Relaxed structures: P63/mmc BN(0001) on F-43m GaN(110)

8 cells of BN(0001) on 3 of GaN(110), with [1-100] along [001]; the film is strained by +3.8% and −4.7% in the plane and +0.4% along its normal. The learned potential PET-MAD placed the film on the substrate, for up to three pairs of terminations. DFT then relaxed up to 6 Å on each side of the interface, with the rest of the substrate held and the rest of the film rigid, and the same atoms of each slab alone.

The interface (48 B, 36 Ga and 84 N atoms), relaxed in r2SCAN+rVV10:
168
Lattice="0 4.4965 0 -9.5386 0 0 0 0 50.4" pbc="T T F"
N -9.536 3.362 6.695
N -6.356 3.362 6.695
N -3.177 3.362 6.695
Ga -7.947 2.466 6.923
Ga -4.767 2.466 6.923
Ga -1.588 2.466 6.923
Ga -9.537 0.015 8.252
Ga -6.357 0.015 8.252
Ga -3.177 0.015 8.252
N -7.947 1.116 8.293
N -4.768 1.116 8.293
N -1.588 1.116 8.293
Ga -7.948 2.258 9.904
Ga -4.768 2.258 9.904
Ga -1.589 2.258 9.904
N -6.358 3.382 9.877
N -3.179 3.382 9.877
N 0.001 3.382 9.877
Ga -6.359 0 11.47
Ga -3.179 0 11.47
Ga 0 0 11.47
N -7.949 1.124 11.47
N -4.769 1.124 11.47
N -1.59 1.124 11.47
Ga -7.949 2.248 13.06
Ga -4.769 2.248 13.06
Ga -1.59 2.248 13.06
N -6.359 3.372 13.06
N -3.179 3.372 13.06
N 0 3.372 13.06
Ga -6.359 0 14.65
Ga -3.179 0 14.65
Ga 0 0 14.65
N -7.949 1.124 14.65
N -4.769 1.124 14.65
N -1.59 1.124 14.65
Ga -7.949 2.248 16.239
Ga -4.769 2.248 16.239
Ga -1.59 2.248 16.239
N -6.359 3.372 16.239
N -3.179 3.372 16.239
N 0 3.372 16.239
Ga -6.359 0 17.829
Ga -3.179 0 17.829
Ga 0 0 17.829
N -7.949 1.124 17.829
N -4.769 1.124 17.829
N -1.59 1.124 17.829
Ga -7.954 2.249 19.407
Ga -4.761 2.249 19.408
Ga -1.589 2.24 19.434
N -6.357 3.36 19.398
N -3.171 3.372 19.422
N -0.006 3.372 19.423
Ga -6.356 0.01 20.954
Ga -3.174 0.001 21.008
Ga 0.001 0.003 21.007
N -7.949 1.122 20.975
N -4.761 1.121 20.976
N -1.587 1.132 21.046
N -6.355 3.362 22.545
Ga -7.937 2.252 22.585
Ga -4.773 2.252 22.586
N -9.531 3.347 22.616
N -3.179 3.347 22.619
Ga -1.585 2.256 22.671
Ga -6.354 0.212 23.913
Ga -9.457 0.124 24.059
Ga -3.249 0.125 24.062
N -7.919 1.132 24.122
N -4.79 1.132 24.125
N -1.584 1.018 24.178
B -1.578 1.105 25.793
N -1.581 2.592 26.18
N -2.836 0.296 26.269
N -0.319 0.294 26.266
B -2.777 3.315 26.457
B -0.383 3.313 26.452
B -8.73 1.071 26.774
B -3.963 1.069 26.784
N -8.755 2.551 26.841
N -3.94 2.55 26.852
B -7.569 3.309 27.15
N -7.573 0.299 27.183
N -5.118 0.296 27.198
B -5.127 3.308 27.159
B -6.346 1.063 27.276
N -6.349 2.548 27.311
N -1.448 3.497 29.703
B -1.444 0.482 29.767
N -2.656 1.249 29.844
N -0.234 1.25 29.861
B -2.653 2.731 29.882
B -0.243 2.732 29.893
B -8.601 0.483 30.18
B -3.829 0.486 30.168
N -8.604 3.496 30.191
N -3.828 3.501 30.18
N -5.004 1.248 30.485
N -7.429 1.253 30.487
B -7.416 2.734 30.457
B -5.009 2.729 30.451
B -6.218 0.485 30.566
N -6.21 3.501 30.602
N -8.567 0.226 33.605
N -6.183 0.226 33.605
N -3.798 0.226 33.605
N -1.413 0.226 33.605
B -7.375 0.999 33.604
B -4.99 0.999 33.604
B -2.606 0.999 33.604
B -0.221 0.999 33.604
N -7.375 2.474 33.605
N -4.99 2.474 33.605
N -2.606 2.474 33.605
N -0.221 2.474 33.605
B -8.567 3.247 33.604
B -6.183 3.247 33.604
B -3.798 3.247 33.604
B -1.413 3.247 33.604
B -8.566 0.233 36.853
B -6.182 0.233 36.853
B -3.797 0.233 36.853
B -1.412 0.233 36.853
N -7.374 1.006 36.854
N -4.989 1.006 36.854
N -2.605 1.006 36.854
N -0.22 1.006 36.854
B -7.374 2.481 36.853
B -4.989 2.481 36.853
B -2.605 2.481 36.853
B -0.22 2.481 36.853
N -8.566 3.254 36.854
N -6.182 3.254 36.854
N -3.797 3.254 36.854
N -1.412 3.254 36.854
N -8.567 0.206 40.189
N -6.182 0.206 40.189
N -3.797 0.206 40.189
N -1.413 0.206 40.189
B -7.374 0.979 40.188
B -4.989 0.979 40.188
B -2.604 0.979 40.188
B -0.22 0.979 40.188
N -7.374 2.454 40.189
N -4.99 2.454 40.189
N -2.605 2.454 40.189
N -0.221 2.454 40.189
B -8.566 3.228 40.188
B -6.181 3.228 40.188
B -3.797 3.228 40.188
B -1.412 3.228 40.188
B -8.558 0.275 43.535
B -6.173 0.275 43.535
B -3.788 0.275 43.535
B -1.404 0.275 43.535
N -7.366 1.047 43.535
N -4.981 1.047 43.535
N -2.596 1.047 43.535
N -0.212 1.047 43.535
B -7.365 2.523 43.535
B -4.981 2.523 43.535
B -2.596 2.523 43.535
B -0.211 2.523 43.535
N -8.558 3.295 43.535
N -6.173 3.295 43.535
N -3.789 3.295 43.535
N -1.404 3.295 43.535

The strained slab of P63/mmc BN(0001) alone (48 B and 48 N atoms), relaxed in r2SCAN+rVV10:
96
Lattice="0 4.4965 0 -9.5386 0 0 0 0 30.72" pbc="T T F"
B -1.616 0.991 6.813
N -1.615 2.472 6.759
N -2.83 0.224 6.908
N -0.401 0.225 6.895
B -2.819 3.239 6.946
B -0.409 3.239 6.933
B -8.77 0.989 7.232
N -8.767 2.473 7.228
B -3.996 0.989 7.254
N -3.997 2.472 7.251
B -7.59 3.238 7.535
N -7.598 0.224 7.565
N -5.168 0.224 7.588
B -5.176 3.238 7.552
B -6.384 0.99 7.667
N -6.384 2.472 7.72
N -1.389 3.41 10.213
B -1.389 0.395 10.267
N -2.601 1.163 10.343
N -0.179 1.161 10.359
B -2.595 2.644 10.379
B -0.186 2.643 10.389
B -8.544 0.394 10.666
B -3.775 0.398 10.655
N -8.547 3.409 10.673
N -3.773 3.412 10.66
B -7.362 2.642 10.932
B -4.955 2.644 10.927
B -6.157 0.395 11.041
N -7.369 1.161 10.964
N -4.948 1.165 10.96
N -6.159 3.412 11.079
N -8.54 0.267 14.119
N -6.155 0.267 14.119
N -3.771 0.267 14.119
N -1.386 0.267 14.119
B -7.348 1.039 14.118
B -4.963 1.039 14.118
B -2.578 1.039 14.118
B -0.194 1.039 14.118
N -7.348 2.515 14.119
N -4.963 2.515 14.119
N -2.578 2.515 14.119
N -0.194 2.515 14.119
B -8.54 3.288 14.118
B -6.155 3.288 14.118
B -3.771 3.288 14.118
B -1.386 3.288 14.118
B -8.539 0.274 17.367
B -6.154 0.274 17.367
B -3.769 0.274 17.367
B -1.385 0.274 17.367
N -7.346 1.047 17.368
N -4.962 1.047 17.368
N -2.577 1.047 17.368
N -0.193 1.047 17.368
B -7.346 2.522 17.367
B -4.962 2.522 17.367
B -2.577 2.522 17.367
B -0.193 2.522 17.367
N -8.539 3.295 17.368
N -6.154 3.295 17.368
N -3.769 3.295 17.368
N -1.385 3.295 17.368
N -8.539 0.247 20.703
N -6.155 0.247 20.703
N -3.77 0.247 20.703
N -1.385 0.247 20.703
B -7.346 1.02 20.701
B -4.962 1.02 20.701
B -2.577 1.02 20.701
B -0.192 1.02 20.701
N -7.347 2.495 20.703
N -4.962 2.495 20.703
N -2.578 2.495 20.703
N -0.193 2.495 20.703
B -8.539 3.268 20.701
B -6.154 3.268 20.701
B -3.769 3.268 20.701
B -1.385 3.268 20.701
B -8.53 0.315 24.049
B -6.146 0.315 24.049
B -3.761 0.315 24.049
B -1.376 0.315 24.049
N -7.338 1.087 24.049
N -4.954 1.087 24.049
N -2.569 1.087 24.049
N -0.184 1.087 24.049
B -7.338 2.564 24.049
B -4.953 2.564 24.049
B -2.569 2.564 24.049
B -0.184 2.564 24.049
N -8.53 3.336 24.049
N -6.146 3.336 24.049
N -3.761 3.336 24.049
N -1.377 3.336 24.049
